Relaxed structures: Rh(111) on CaF2(111) (fluorite structure)

The metal film is strained to fit the substrate, and the learned potential PET-MAD placed it. DFT then relaxed the substrate's upper half and the film's two nearest planes, with the rest of the film rigid.

The substrate's slab alone (12 Ca and 24 F atoms), relaxed in r2SCAN+rVV10:
36
Lattice="7.6596 0 0 3.8298 6.6334 0 0 0 28.2218" pbc="T T F"
F 3.834 2.212 5.5
F 7.664 2.212 5.5
F 5.749 5.528 5.5
F 9.579 5.528 5.5
Ca 1.916 1.104 6.313
Ca 5.746 1.104 6.313
Ca 3.831 4.42 6.313
Ca 7.661 4.42 6.313
F 0.002 0 7.116
F 3.832 0 7.116
F 1.917 3.316 7.116
F 5.747 3.316 7.116
F 1.916 1.105 8.659
F 5.745 1.105 8.659
F 3.83 4.422 8.659
F 7.66 4.422 8.659
Ca 0 0 9.454
Ca 3.83 0 9.454
Ca 1.915 3.317 9.454
Ca 5.745 3.317 9.454
F 3.83 2.211 10.252
F 7.66 2.211 10.252
F 5.745 5.528 10.252
F 9.574 5.528 10.252
F 1.913 3.314 11.797
F 5.743 3.314 11.797
F 3.828 6.631 11.797
F 7.658 6.631 11.797
Ca 3.825 2.21 12.597
Ca 7.655 2.21 12.597
Ca 5.74 5.526 12.597
Ca 9.57 5.526 12.597
F 1.911 1.103 13.413
F 5.741 1.103 13.413
F 3.826 4.42 13.413
F 7.656 4.42 13.413

The strained film alone (36 Rh atoms), relaxed in r2SCAN+rVV10:
36
Lattice="7.6596 0 0 3.8298 6.6334 0 0 0 28.2218" pbc="T T F"
Rh 1.227 0.605 15.544
Rh 3.781 0.605 15.544
Rh 6.334 0.605 15.544
Rh 2.504 2.816 15.544
Rh 5.057 2.816 15.544
Rh 7.611 2.816 15.544
Rh 3.781 5.027 15.544
Rh 6.334 5.027 15.544
Rh 8.887 5.027 15.544
Rh 2.509 1.345 17.771
Rh 5.063 1.345 17.771
Rh 7.616 1.345 17.771
Rh 3.786 3.557 17.771
Rh 6.339 3.557 17.771
Rh 8.892 3.557 17.771
Rh 5.063 5.768 17.771
Rh 7.616 5.768 17.771
Rh 10.169 5.768 17.771
Rh 1.232 2.082 20.004
Rh 3.786 2.082 20.004
Rh 6.339 2.082 20.004
Rh 2.509 4.293 20.004
Rh 5.062 4.293 20.004
Rh 7.615 4.293 20.004
Rh 3.786 6.504 20.004
Rh 6.339 6.504 20.004
Rh 8.892 6.504 20.004
Rh 1.232 0.608 22.192
Rh 3.786 0.608 22.192
Rh 6.339 0.608 22.192
Rh 2.509 2.819 22.192
Rh 5.062 2.819 22.192
Rh 7.615 2.819 22.192
Rh 3.786 5.03 22.192
Rh 6.339 5.03 22.192
Rh 8.892 5.03 22.192
